Relaxed structures: ZrRhAl5

In ZrRhAl5, every Rh atom was replaced by Cu or Au. Each began in the structure of ZrRhAl5, and the atoms and the lattice relaxed within its symmetry.

ZrRhAl5 (P4/mmm), relaxed in rVV10 (Quantum ESPRESSO):
{"group": "P4/mmm", "cell": {"a": 4.213, "c": 6.805}, "sites": [["Al", "1c", 0.5, 0.5, 0], ["Al", "4i", 0, 0.5, 0.2963], ["Rh", "1b", 0, 0, 0.5], ["Zr", "1a", 0, 0, 0]]}

ZrRhAl5 (P4/mmm), relaxed in r2SCAN-L (VASP):
{"group": "P4/mmm", "cell": {"a": 4.174, "c": 6.747}, "sites": [["Al", "1c", 0.5, 0.5, 0], ["Al", "4i", 0, 0.5, 0.2976], ["Rh", "1b", 0, 0, 0.5], ["Zr", "1a", 0, 0, 0]]}

ZrRhAl5 (P4/mmm), relaxed in MS2 (GPAW):
{"group": "P4/mmm", "cell": {"a": 4.177, "c": 6.761}, "sites": [["Al", "1c", 0.5, 0.5, 0], ["Al", "4i", 0, 0.5, 0.2976], ["Rh", "1b", 0, 0, 0.5], ["Zr", "1a", 0, 0, 0]]}

ZrRhAl5 (P4/mmm), relaxed in HISS (our DFT code):
{"group": "P4/mmm", "cell": {"a": 4.161, "c": 6.732}, "sites": [["Al", "1c", 0.5, 0.5, 0], ["Al", "4i", 0, 0.5, 0.2985], ["Rh", "1b", 0, 0, 0.5], ["Zr", "1a", 0, 0, 0]]}

ZrCuAl5 (P4/mmm), relaxed in PBEsol (our DFT code):
{"group": "P4/mmm", "cell": {"a": 4.079, "c": 6.923}, "sites": [["Al", "1c", 0.5, 0.5, 0], ["Al", "4i", 0, 0.5, 0.2983], ["Cu", "1b", 0, 0, 0.5], ["Zr", "1a", 0, 0, 0]]}

ZrCuAl5 (P4/mmm), relaxed in rVV10 (Quantum ESPRESSO):
{"group": "P4/mmm", "cell": {"a": 4.104, "c": 7.062}, "sites": [["Al", "1c", 0.5, 0.5, 0], ["Al", "4i", 0, 0.5, 0.297], ["Cu", "1b", 0, 0, 0.5], ["Zr", "1a", 0, 0, 0]]}

ZrCuAl5 (P4/mmm), relaxed in r2SCAN-L (VASP):
{"group": "P4/mmm", "cell": {"a": 4.133, "c": 6.754}, "sites": [["Al", "1c", 0.5, 0.5, 0], ["Al", "4i", 0, 0.5, 0.2978], ["Cu", "1b", 0, 0, 0.5], ["Zr", "1a", 0, 0, 0]]}

ZrCuAl5 (P4/mmm), relaxed in MS2 (GPAW):
{"group": "P4/mmm", "cell": {"a": 4.183, "c": 6.644}, "sites": [["Al", "1c", 0.5, 0.5, 0], ["Al", "4i", 0, 0.5, 0.2984], ["Cu", "1b", 0, 0, 0.5], ["Zr", "1a", 0, 0, 0]]}

ZrCuAl5 (P4/mmm), relaxed in HSE06 (our DFT code):
{"group": "P4/mmm", "cell": {"a": 4.144, "c": 6.817}, "sites": [["Al", "1c", 0.5, 0.5, 0], ["Al", "4i", 0, 0.5, 0.2972], ["Cu", "1b", 0, 0, 0.5], ["Zr", "1a", 0, 0, 0]]}

ZrCuAl5 (P4/mmm), relaxed in HISS (our DFT code):
{"group": "P4/mmm", "cell": {"a": 4.144, "c": 6.788}, "sites": [["Al", "1c", 0.5, 0.5, 0], ["Al", "4i", 0, 0.5, 0.2979], ["Cu", "1b", 0, 0, 0.5], ["Zr", "1a", 0, 0, 0]]}

ZrAuAl5 (P4/mmm), relaxed in PBEsol (our DFT code):
{"group": "P4/mmm", "cell": {"a": 4.106, "c": 7.315}, "sites": [["Al", "1c", 0.5, 0.5, 0], ["Al", "4i", 0, 0.5, 0.2836], ["Au", "1b", 0, 0, 0.5], ["Zr", "1a", 0, 0, 0]]}

ZrAuAl5 (P4/mmm), relaxed in r2SCAN-L (VASP):
{"group": "P4/mmm", "cell": {"a": 4.082, "c": 7.441}, "sites": [["Al", "1c", 0.5, 0.5, 0], ["Al", "4i", 0, 0.5, 0.2806], ["Au", "1b", 0, 0, 0.5], ["Zr", "1a", 0, 0, 0]]}

ZrAuAl5 (P4/mmm), relaxed in MS2 (GPAW):
{"group": "P4/mmm", "cell": {"a": 4.123, "c": 7.304}, "sites": [["Al", "1c", 0.5, 0.5, 0], ["Al", "4i", 0, 0.5, 0.284], ["Au", "1b", 0, 0, 0.5], ["Zr", "1a", 0, 0, 0]]}

ZrAuAl5 (P4/mmm), relaxed in HISS (our DFT code):
{"group": "P4/mmm", "cell": {"a": 4.165, "c": 7.114}, "sites": [["Al", "1c", 0.5, 0.5, 0], ["Al", "4i", 0, 0.5, 0.2849], ["Au", "1b", 0, 0, 0.5], ["Zr", "1a", 0, 0, 0]]}
